Relaxed surfaces of SrCl2 (Fm-3m)

Miller indices refer to the conventional cell with roughly a = 7.0 Å. A slab's termination, or an adsorbate's site, needn't be the most stable one. Unless it was free, the lattice is the bulk crystal's, which may come from another functional.

A (111) slab (8 Cl and 4 Sr atoms), relaxed in r2SCAN+rVV10:
12
Lattice="4.915 0 0 -2.4575 4.2565 0 0 0 29.4458" pbc="T T F"
Cl 2.457 1.419 7.613
Sr 0 0 8.716
Cl 0 2.838 9.715
Cl 0 0 11.707
Sr 0 2.838 12.714
Cl 2.457 1.419 13.719
Cl 0 2.838 15.727
Sr 2.457 1.419 16.732
Cl 0 0 17.738
Cl 2.457 1.419 19.73
Sr 0 0 20.73
Cl 0 2.838 21.833

A (331) slab (20 Cl and 10 Sr atoms), relaxed in r2SCAN+rVV10:
30
Lattice="4.915 0 0 2.4575 10.712 0 0 0 30.549" pbc="T T F"
Cl 2.457 1.924 7.64
Sr 4.915 0.213 8.309
Cl 4.915 9.239 8.351
Cl 4.915 5.577 9.155
Sr 2.457 3.991 9.77
Cl 4.915 2.308 10.227
Cl 2.457 9.592 10.874
Sr 4.915 7.866 11.091
Cl 2.457 6.237 11.663
Cl 2.457 2.838 12.537
Sr 4.915 1.111 12.943
Cl 4.915 10.122 13.235
Cl 4.915 6.773 14.025
Sr 2.457 5.116 14.505
Cl 4.915 3.406 14.885
Cl 2.457 10.689 15.664
Sr 4.915 8.979 16.044
Cl 2.457 7.322 16.524
Cl 2.457 3.973 17.314
Sr 4.915 2.272 17.606
Cl 2.457 0.545 18.012
Cl 4.915 7.857 18.886
Sr 2.457 6.229 19.458
Cl 4.915 4.503 19.675
Cl 4.915 1.074 20.322
Sr 4.915 10.104 20.779
Cl 2.457 8.518 21.394
Sr 4.915 3.17 22.24
Cl 2.457 4.855 22.198
Cl 2.457 1.459 22.909

A (110) slab (24 Cl and 12 Sr atoms), relaxed in r2SCAN+rVV10:
36
Lattice="4.915 0 0 0 13.9017 0 0 0 30.145" pbc="T T F"
Cl 2.457 1.758 7.704
Cl 2.457 12.144 7.704
Sr 0 0 8.008
Cl 0 5.12 10.003
Cl 0 8.782 10.003
Sr 2.457 3.454 10.212
Sr 2.457 10.448 10.212
Cl 0 1.717 10.281
Cl 0 12.184 10.281
Sr 0 6.951 12.431
Cl 2.457 5.227 12.573
Cl 2.457 8.674 12.573
Sr 0 0 12.718
Cl 2.457 1.744 12.66
Cl 2.457 12.158 12.66
Cl 0 1.783 15.072
Sr 2.457 3.561 15.072
Cl 0 5.262 15.072
Cl 0 8.64 15.072
Sr 2.457 10.34 15.072
Cl 0 12.119 15.072
Sr 0 0 17.427
Cl 2.457 1.744 17.485
Cl 2.457 12.158 17.485
Cl 2.457 5.227 17.572
Cl 2.457 8.674 17.572
Sr 0 6.951 17.714
Cl 0 1.717 19.864
Sr 2.457 3.454 19.933
Sr 2.457 10.448 19.933
Cl 0 12.184 19.864
Cl 0 5.12 20.142
Cl 0 8.782 20.142
Sr 0 0 22.137
Cl 2.457 1.758 22.441
Cl 2.457 12.144 22.441

A (211) slab (40 Cl and 20 Sr atoms), relaxed in r2SCAN+rVV10:
60
Lattice="9.83 0 0 4.915 12.0392 0 0 0 29.5884" pbc="T T F"
Cl 9.83 3.286 7.615
Cl 4.915 9.611 7.601
Sr 9.83 0.315 8.104
Cl 7.528 6.988 8.966
Cl 12.132 6.988 8.966
Cl 2.534 1.211 9.064
Cl 7.296 1.211 9.064
Sr 2.26 4.104 9.343
Sr 7.57 4.104 9.343
Sr 4.915 8.099 10.113
Cl 4.915 4.899 10.219
Cl 9.83 10.925 10.491
Sr 9.83 8.038 10.613
Cl 4.915 11.151 10.663
Cl 9.83 5.041 10.779
Cl 7.277 8.973 11.874
Cl 12.383 8.973 11.874
Sr 7.456 12.017 11.863
Sr 12.204 12.017 11.863
Cl 2.465 3.061 12.057
Cl 7.365 3.061 12.057
Cl 4.915 1.03 13.283
Cl 4.915 6.954 13.281
Cl 9.83 1.053 13.397
Sr 4.915 4.038 13.442
Cl 9.83 7.067 13.419
Sr 9.83 4.019 13.551
Cl 7.38 11.013 14.69
Cl 12.28 11.013 14.69
Sr 7.304 8.026 14.794
Sr 12.356 8.026 14.794
Cl 2.45 5.04 14.899
Cl 7.38 5.04 14.899
Sr 9.83 12.033 16.037
Sr 4.915 12.015 16.147
Cl 4.915 2.96 16.192
Cl 9.83 8.985 16.169
Cl 9.83 2.983 16.305
Cl 4.915 9.098 16.307
Cl 2.45 0.952 17.531
Cl 7.38 0.952 17.531
Sr 2.374 4.035 17.725
Sr 7.456 4.035 17.725
Cl 7.277 7.079 17.714
Cl 12.383 7.079 17.714
Cl 9.83 11.011 18.809
Cl 4.915 4.901 18.925
Sr 9.83 8.014 18.975
Cl 9.83 5.128 19.097
Cl 4.915 11.153 19.369
Sr 4.915 7.954 19.476
Sr 7.57 11.949 20.246
Sr 12.09 11.949 20.246
Cl 2.381 2.802 20.524
Cl 7.449 2.802 20.524
Cl 7.528 9.065 20.623
Cl 12.132 9.065 20.623
Sr 4.915 3.698 21.484
Cl 4.915 0.727 21.973
Cl 4.915 6.441 21.988
